Relaxed structures from a DFT study of atomic F adsorbed on bare α-MoO3(010)

They can include metastable forms and reference structures, such as a clean host or a free molecule. Learned potentials proposed many of the starting structures, and made any amorphous part.

A slab (FMo18O54, net moment 1 μB), relaxed in r2SCAN+rVV10 with the first 27 atoms held:
73
Lattice="11.0355 0 0 0 11.7096 0 0 0 23" pbc="T T F"
O 2.753 3.767 5
O 6.432 3.767 5
O 10.111 3.767 5
O 2.753 7.671 5
O 6.432 7.671 5
O 10.111 7.671 5
O 2.753 11.574 5
O 6.432 11.574 5
O 10.111 11.574 5
Mo 2.754 3.602 6.657
Mo 6.432 3.602 6.657
Mo 10.111 3.602 6.657
Mo 2.754 7.505 6.657
Mo 6.432 7.505 6.657
Mo 10.111 7.505 6.657
Mo 2.754 11.409 6.657
Mo 6.432 11.409 6.657
Mo 10.111 11.409 6.657
O 2.754 1.868 6.876
O 6.432 1.868 6.876
O 10.111 1.868 6.876
O 2.754 5.771 6.876
O 6.432 5.771 6.876
O 10.111 5.771 6.876
O 2.754 9.674 6.876
O 6.432 9.674 6.876
O 10.111 9.674 6.876
O 4.587 -0.001 7.19
O 8.267 -0.001 7.199
O 0.916 3.893 7.201
O 4.593 3.899 7.195
O 8.272 3.894 7.191
O 0.923 7.802 7.196
O 4.597 7.806 7.202
O 8.277 7.811 7.176
O 0.908 11.706 7.198
O 6.413 0.051 9.004
O 2.76 3.88 9.037
O 6.439 3.901 9.03
O 10.108 3.911 9.03
O 10.129 7.658 9.015
O 2.769 7.81 9.028
O 6.477 7.84 9.016
O 2.738 11.706 9.039
O 10.067 11.669 9.041
O 8.268 5.95 9.232
O 0.881 1.997 9.346
O 4.582 2.038 9.348
O 4.611 5.934 9.328
O 0.907 9.82 9.31
O 7.979 9.823 9.332
O 4.606 9.856 9.337
O 8.278 2.06 9.361
O 0.958 5.904 9.364
Mo 8.273 4.209 9.54
Mo 4.631 8.116 9.544
Mo 0.886 0.26 9.57
Mo 4.57 0.302 9.568
Mo 8.244 0.322 9.562
Mo 0.923 4.174 9.573
Mo 4.592 4.202 9.566
Mo 0.926 8.089 9.562
Mo 8.334 7.969 9.725
F 9.482 9.28 10.666
O 0.894 0.096 11.227
O 4.588 0.138 11.225
O 8.221 0.148 11.216
O 0.911 3.997 11.23
O 4.597 4.051 11.225
O 8.278 4.134 11.202
O 0.968 7.93 11.218
O 4.643 7.94 11.2
O 7.923 7.492 11.259

A slab (FMo18O54, net moment 1 μB), relaxed in r2SCAN+rVV10 with the first 27 atoms held:
73
Lattice="11.0355 0 0 0 11.7096 0 0 0 23" pbc="T T F"
O 2.753 3.767 5
O 6.432 3.767 5
O 10.111 3.767 5
O 2.753 7.671 5
O 6.432 7.671 5
O 10.111 7.671 5
O 2.753 11.574 5
O 6.432 11.574 5
O 10.111 11.574 5
Mo 2.754 3.602 6.657
Mo 6.432 3.602 6.657
Mo 10.111 3.602 6.657
Mo 2.754 7.505 6.657
Mo 6.432 7.505 6.657
Mo 10.111 7.505 6.657
Mo 2.754 11.409 6.657
Mo 6.432 11.409 6.657
Mo 10.111 11.409 6.657
O 2.754 1.868 6.876
O 6.432 1.868 6.876
O 10.111 1.868 6.876
O 2.754 5.771 6.876
O 6.432 5.771 6.876
O 10.111 5.771 6.876
O 2.754 9.674 6.876
O 6.432 9.674 6.876
O 10.111 9.674 6.876
O 0.915 7.783 7.074
O 8.271 0.004 7.197
O 0.917 3.902 7.216
O 4.597 3.887 7.205
O 8.278 3.895 7.205
O 4.597 7.814 7.217
O 8.252 7.812 7.181
O 0.915 11.688 7.223
O 4.591 11.707 7.202
O 6.444 0.007 9.043
O 2.749 3.904 9.039
O 6.463 3.921 9.047
O 10.142 3.941 9.048
O 6.421 7.78 8.981
O 10.083 7.846 8.99
O 10.109 11.704 9.021
O 2.763 7.788 9.053
O 2.737 11.649 9.062
O 4.584 2.012 9.33
O 4.6 5.907 9.334
O 8.354 5.973 9.332
O 8.298 9.835 9.319
O 0.918 2.01 9.358
O 8.302 2.055 9.36
O 4.618 9.851 9.358
O 0.976 6.002 9.497
Mo 4.578 8.107 9.539
O 0.736 9.666 9.53
Mo 0.907 0.286 9.573
Mo 4.589 0.275 9.578
Mo 8.279 0.315 9.561
Mo 0.936 4.243 9.589
Mo 4.602 4.184 9.566
Mo 8.295 4.222 9.566
Mo 8.198 8.1 9.571
Mo 1.129 8.08 10.163
O 0.897 0.113 11.232
O 4.598 0.143 11.237
O 8.284 0.128 11.216
O 0.944 3.978 11.231
O 4.596 4.021 11.225
O 8.284 4.074 11.222
O 4.693 7.885 11.186
O 8.108 7.957 11.225
F 10.853 7.388 11.309
O 2.069 8.476 11.477

A slab (FMo18O54, net moment 1 μB), relaxed in r2SCAN+rVV10 with the first 27 atoms held:
73
Lattice="11.0355 0 0 0 11.7096 0 0 0 23" pbc="T T F"
O 2.753 3.767 5
O 6.432 3.767 5
O 10.111 3.767 5
O 2.753 7.671 5
O 6.432 7.671 5
O 10.111 7.671 5
O 2.753 11.574 5
O 6.432 11.574 5
O 10.111 11.574 5
Mo 2.754 3.602 6.657
Mo 6.432 3.602 6.657
Mo 10.111 3.602 6.657
Mo 2.754 7.505 6.657
Mo 6.432 7.505 6.657
Mo 10.111 7.505 6.657
Mo 2.754 11.409 6.657
Mo 6.432 11.409 6.657
Mo 10.111 11.409 6.657
O 2.754 1.868 6.876
O 6.432 1.868 6.876
O 10.111 1.868 6.876
O 2.754 5.771 6.876
O 6.432 5.771 6.876
O 10.111 5.771 6.876
O 2.754 9.674 6.876
O 6.432 9.674 6.876
O 10.111 9.674 6.876
O 4.597 0 7.202
O 8.277 0.005 7.176
O 0.908 3.899 7.199
O 4.587 3.902 7.19
O 8.267 3.902 7.199
O 0.916 7.796 7.201
O 4.593 7.802 7.195
O 8.272 7.797 7.191
O 0.922 11.706 7.196
O 2.768 0.004 9.028
O 6.476 0.033 9.016
O 2.738 3.899 9.039
O 10.067 3.863 9.042
O 6.414 3.954 9.004
O 2.76 7.783 9.037
O 6.439 7.804 9.03
O 10.108 7.814 9.03
O 10.128 11.562 9.015
O 8.268 9.854 9.232
O 0.907 2.014 9.311
O 4.606 2.049 9.337
O 7.98 2.016 9.333
O 0.881 5.9 9.346
O 4.582 5.941 9.348
O 4.61 9.837 9.328
O 8.278 5.964 9.361
O 0.957 9.808 9.364
Mo 4.631 0.31 9.545
Mo 8.273 8.112 9.54
Mo 0.925 0.282 9.563
Mo 0.887 4.163 9.571
Mo 4.57 4.205 9.568
Mo 8.244 4.226 9.562
Mo 0.923 8.078 9.573
Mo 4.592 8.105 9.566
Mo 8.332 0.162 9.727
F 9.48 1.471 10.671
O 0.968 0.123 11.219
O 4.642 0.133 11.2
O 0.896 4 11.227
O 4.588 4.041 11.225
O 8.22 4.052 11.216
O 0.911 7.9 11.23
O 4.597 7.954 11.225
O 8.278 8.037 11.202
O 7.92 11.393 11.261
